Relaxed structures from a DFT study of one Li atom on free-standing monolayer 1H-MoTe2 with two Te vacancies, one in each face and as close as they can be

They can include metastable forms and reference structures, such as a clean host or a free molecule. Learned potentials proposed many of the starting structures, and made any amorphous part.

A slab (LiMo21Te40, net moment 1 μB), relaxed in r2SCAN+rVV10:
62
Lattice="15.928 3.0653 0 -10.6187 12.2614 0 0 0 18" pbc="T T F"
Te -1.67 2.899 6.893
Te 1.726 2.973 6.871
Te 5.315 3.062 6.867
Te 8.912 3.072 6.886
Te 12.589 3.069 6.899
Te -3.529 6.086 6.887
Te 0 6.118 6.862
Te 3.536 6.104 6.876
Te 7.096 6.132 6.875
Te 10.655 6.121 6.874
Te -5.349 9.205 6.865
Te -1.785 9.198 6.875
Te 1.78 9.211 6.876
Te 5.302 9.205 6.864
Te 8.818 9.232 6.886
Te -7.263 12.293 6.905
Te -3.589 12.274 6.882
Te -0.002 12.271 6.863
Te 3.582 12.345 6.866
Te 6.942 12.406 6.91
Mo 1.395 0.945 8.649
Mo 5.235 1.044 8.664
Mo 14.59 3.843 8.669
Mo 3.532 4.042 8.661
Mo 0.016 4.067 8.661
Mo 7.1 4.084 8.666
Mo 10.719 4.094 8.669
Mo -1.761 7.139 8.662
Mo 1.766 7.146 8.662
Mo 12.438 7.073 8.668
Mo -5.314 7.16 8.664
Mo 5.31 7.152 8.665
Mo 8.866 7.16 8.668
Mo -7.127 10.239 8.659
Mo -3.576 10.218 8.662
Mo -0.002 10.232 8.661
Mo 3.564 10.251 8.661
Mo 7.015 10.269 8.665
Mo -1.773 13.277 8.664
Mo 1.786 13.278 8.662
Mo 5.166 13.649 8.651
Te -1.663 2.902 10.434
Te 1.72 2.971 10.442
Te 8.909 3.069 10.446
Te 12.589 3.06 10.429
Te -3.527 6.091 10.443
Te 3.533 6.104 10.449
Te -1.784 9.198 10.448
Te 1.779 9.212 10.446
Te 8.819 9.234 10.445
Te -7.275 12.294 10.407
Te -3.589 12.271 10.446
Te 3.581 12.35 10.448
Te 6.938 12.417 10.404
Te 5.315 3.064 10.46
Te 0 6.12 10.46
Te 7.093 6.132 10.457
Te 10.651 6.124 10.463
Te -5.349 9.207 10.458
Te 5.298 9.202 10.463
Te -0.002 12.268 10.461
Li -10.551 12.234 11.138

A slab (LiMo21Te40, net moment 1 μB), relaxed in r2SCAN+rVV10:
62
Lattice="15.928 3.0653 0 -10.6187 12.2614 0 0 0 18" pbc="T T F"
Te 1.67 2.882 6.415
Te -1.71 2.966 6.4
Te 5.28 3.042 6.39
Te 8.886 3.073 6.409
Te -3.534 6.101 6.401
Te 0.008 6.118 6.386
Te 3.507 6.073 6.406
Te 7.065 6.117 6.399
Te 10.624 6.128 6.395
Te -5.322 9.204 6.385
Te -1.76 9.198 6.402
Te 1.8 9.226 6.408
Te 5.295 9.197 6.396
Te 8.819 9.221 6.402
Te -7.282 12.264 6.414
Te -3.585 12.274 6.407
Te 0.03 12.291 6.423
Te 7.006 12.366 6.407
Te 12.595 3.116 6.482
Te 3.67 12.416 6.476
Mo 1.33 0.772 8.184
Mo 5.215 1.021 8.185
Mo 3.493 3.998 8.186
Mo 14.581 4.038 8.213
Mo -0.008 4.072 8.187
Mo 7.07 4.067 8.192
Mo 10.663 4.114 8.203
Mo -1.759 7.134 8.186
Mo 5.288 7.134 8.189
Mo 12.402 7.104 8.191
Mo -5.314 7.159 8.184
Mo 1.76 7.155 8.192
Mo 8.84 7.158 8.188
Mo -7.102 10.219 8.185
Mo -3.552 10.216 8.186
Mo 0.018 10.222 8.198
Mo 3.581 10.249 8.203
Mo 7.033 10.253 8.191
Mo -1.784 13.294 8.198
Mo 1.808 13.311 8.223
Mo 5.449 13.676 8.212
Te 12.585 3.159 9.931
Te 3.703 12.385 9.938
Te 1.671 2.882 9.953
Te -1.706 2.997 9.992
Te 5.274 3.039 9.982
Te 8.873 3.078 9.985
Te -3.536 6.107 9.971
Te 0.005 6.117 9.988
Te 3.509 6.067 9.969
Te 7.065 6.12 9.978
Te 10.617 6.147 9.989
Te -5.322 9.203 9.982
Te -1.774 9.184 9.974
Te 1.797 9.212 9.986
Te 5.308 9.182 9.989
Te 8.824 9.222 9.971
Te -7.282 12.264 9.952
Te -3.606 12.268 9.969
Te -0.023 12.261 9.977
Te 7.037 12.357 9.984
Li 1.821 13.328 11.615

A slab (LiMo21Te40, net moment 1 μB), relaxed in r2SCAN+rVV10:
62
Lattice="15.928 3.0653 0 -10.6187 12.2614 0 0 0 18" pbc="T T F"
Te -1.642 2.881 6.896
Te 1.753 2.956 6.873
Te 5.343 3.046 6.869
Te 8.94 3.057 6.887
Te 12.618 3.054 6.901
Te -3.502 6.07 6.888
Te 0.028 6.101 6.864
Te 3.563 6.088 6.877
Te 7.123 6.117 6.876
Te 10.682 6.105 6.875
Te -5.32 9.189 6.866
Te -1.757 9.182 6.876
Te 1.807 9.195 6.878
Te 5.329 9.189 6.866
Te 8.845 9.216 6.887
Te -7.234 12.278 6.905
Te -3.56 12.258 6.883
Te 0.026 12.256 6.864
Te 3.608 12.329 6.866
Te 6.97 12.39 6.911
Mo 1.424 0.926 8.65
Mo 5.264 1.029 8.666
Mo 14.618 3.826 8.673
Mo 3.56 4.026 8.663
Mo 0.044 4.05 8.663
Mo 7.129 4.069 8.667
Mo 10.747 4.078 8.67
Mo -5.286 7.144 8.665
Mo -1.733 7.124 8.664
Mo 1.793 7.13 8.663
Mo 5.337 7.136 8.666
Mo 8.894 7.144 8.669
Mo 12.465 7.058 8.67
Mo -7.097 10.223 8.66
Mo -3.547 10.203 8.663
Mo 0.026 10.217 8.663
Mo 3.591 10.236 8.663
Mo 7.043 10.253 8.666
Mo -1.745 13.262 8.666
Mo 1.814 13.264 8.664
Mo 5.193 13.632 8.651
Te -1.637 2.886 10.435
Te 1.748 2.953 10.443
Te 12.616 3.045 10.432
Te 8.937 3.054 10.447
Te -3.5 6.076 10.444
Te -1.756 9.183 10.449
Te 1.806 9.196 10.448
Te 8.847 9.219 10.446
Te -7.245 12.277 10.409
Te -3.56 12.255 10.447
Te 3.608 12.334 10.45
Te 6.967 12.401 10.405
Te 5.343 3.049 10.461
Te 0.028 6.103 10.462
Te 3.56 6.087 10.45
Te 7.12 6.117 10.458
Te 10.679 6.108 10.464
Te -5.32 9.191 10.459
Te 5.326 9.186 10.464
Te 0.026 12.253 10.463
Li -10.457 12.157 11.136

A slab (LiMo21Te40, net moment 1 μB), relaxed in r2SCAN+rVV10:
62
Lattice="15.928 3.0653 0 -10.6187 12.2614 0 0 0 18" pbc="T T F"
Te 8.669 2.987 7.1
Te 12.25 2.996 7.125
Te -3.465 6.229 7.103
Te -7.05 12.12 7.112
Te 7.198 12.273 7.124
Te 5.208 3.002 7.212
Te -1.688 3.108 7.202
Te 3.52 6.048 7.233
Te 7.077 6.108 7.212
Te 0.071 6.194 7.169
Te -5.217 9.145 7.185
Te -1.675 9.212 7.201
Te 5.344 9.218 7.212
Te 8.905 9.155 7.2
Te 1.9 9.281 7.223
Te -3.543 12.212 7.187
Te 0.012 12.275 7.219
Te 1.618 2.692 7.311
Te 10.741 6.052 7.308
Te 3.786 12.549 7.291
Mo 1.788 0.365 8.998
Mo 10.343 3.802 8.999
Mo 3.443 3.95 9.004
Mo 7.023 4.04 8.996
Mo 0.032 4.222 9.006
Mo -3.392 4.382 9
Mo 12.74 4.847 9.013
Mo -5.224 7.112 8.991
Mo 5.309 7.137 8.997
Mo 8.877 7.118 8.994
Mo -1.72 7.167 8.998
Mo 1.805 7.197 9.001
Mo -6.968 10.139 8.992
Mo -3.476 10.186 8.993
Mo 0.079 10.247 8.997
Mo 7.143 10.209 8.988
Mo 3.672 10.357 9.003
Mo -5.316 13.207 8.992
Mo -1.819 13.283 8.997
Mo 1.786 13.332 8.995
Mo 5.857 13.586 9.001
Li 15.178 3.471 10.528
Te 1.617 2.684 10.702
Te 10.727 6.059 10.692
Te 3.791 12.556 10.728
Te 5.215 2.997 10.782
Te -1.7 3.154 10.841
Te 3.523 6.053 10.768
Te 7.078 6.108 10.778
Te 0.072 6.204 10.837
Te -5.219 9.146 10.797
Te -1.679 9.215 10.79
Te 5.355 9.217 10.78
Te 8.902 9.159 10.78
Te 1.896 9.283 10.778
Te -3.546 12.21 10.8
Te 0.011 12.27 10.777
Te 7.203 12.259 10.849
Te 8.66 2.985 10.894
Te 12.216 2.982 10.9
Te -3.474 6.243 10.889
Te -7.043 12.119 10.864

A slab (LiMo21Te40, net moment 1 μB), relaxed in r2SCAN+rVV10:
62
Lattice="15.928 3.0653 0 -10.6187 12.2614 0 0 0 18" pbc="T T F"
Te 8.66 2.985 7.106
Te 12.216 2.983 7.099
Te -3.474 6.243 7.111
Te -7.044 12.118 7.136
Te 5.215 2.997 7.219
Te -1.699 3.153 7.162
Te 3.523 6.053 7.234
Te 7.078 6.108 7.222
Te 0.072 6.204 7.163
Te -5.219 9.145 7.202
Te -1.678 9.215 7.211
Te 5.355 9.217 7.22
Te 8.902 9.159 7.22
Te 1.897 9.283 7.224
Te -3.545 12.21 7.201
Te 0.012 12.271 7.222
Te 7.202 12.259 7.151
Te 1.616 2.684 7.3
Te 10.727 6.059 7.307
Te 3.791 12.556 7.274
Li 15.174 3.463 7.477
Mo 1.788 0.363 9.003
Mo 10.343 3.803 9.002
Mo 3.443 3.95 8.997
Mo 7.022 4.04 9.004
Mo 0.032 4.224 8.995
Mo -3.392 4.382 9.001
Mo 12.74 4.848 8.988
Mo -5.224 7.113 9.009
Mo 5.31 7.137 9.003
Mo 8.877 7.118 9.006
Mo -1.719 7.166 9.002
Mo 1.804 7.196 9
Mo -6.969 10.138 9.008
Mo -3.476 10.185 9.007
Mo 0.08 10.249 9.003
Mo 7.143 10.208 9.012
Mo 3.674 10.357 8.997
Mo -5.316 13.208 9.008
Mo -1.816 13.283 9.003
Mo 1.786 13.334 9.006
Mo 5.857 13.585 8.999
Te 1.616 2.692 10.69
Te 10.74 6.052 10.693
Te 3.785 12.549 10.71
Te 5.209 3.002 10.788
Te -1.688 3.108 10.798
Te 3.52 6.049 10.768
Te 7.077 6.108 10.788
Te 0.071 6.195 10.832
Te -5.217 9.145 10.816
Te -1.675 9.212 10.799
Te 5.344 9.218 10.789
Te 8.905 9.155 10.8
Te 1.901 9.281 10.777
Te -3.542 12.212 10.812
Te 0.014 12.276 10.782
Te 8.669 2.987 10.901
Te 12.25 2.999 10.877
Te -3.466 6.229 10.898
Te -7.049 12.119 10.888
Te 7.198 12.272 10.877
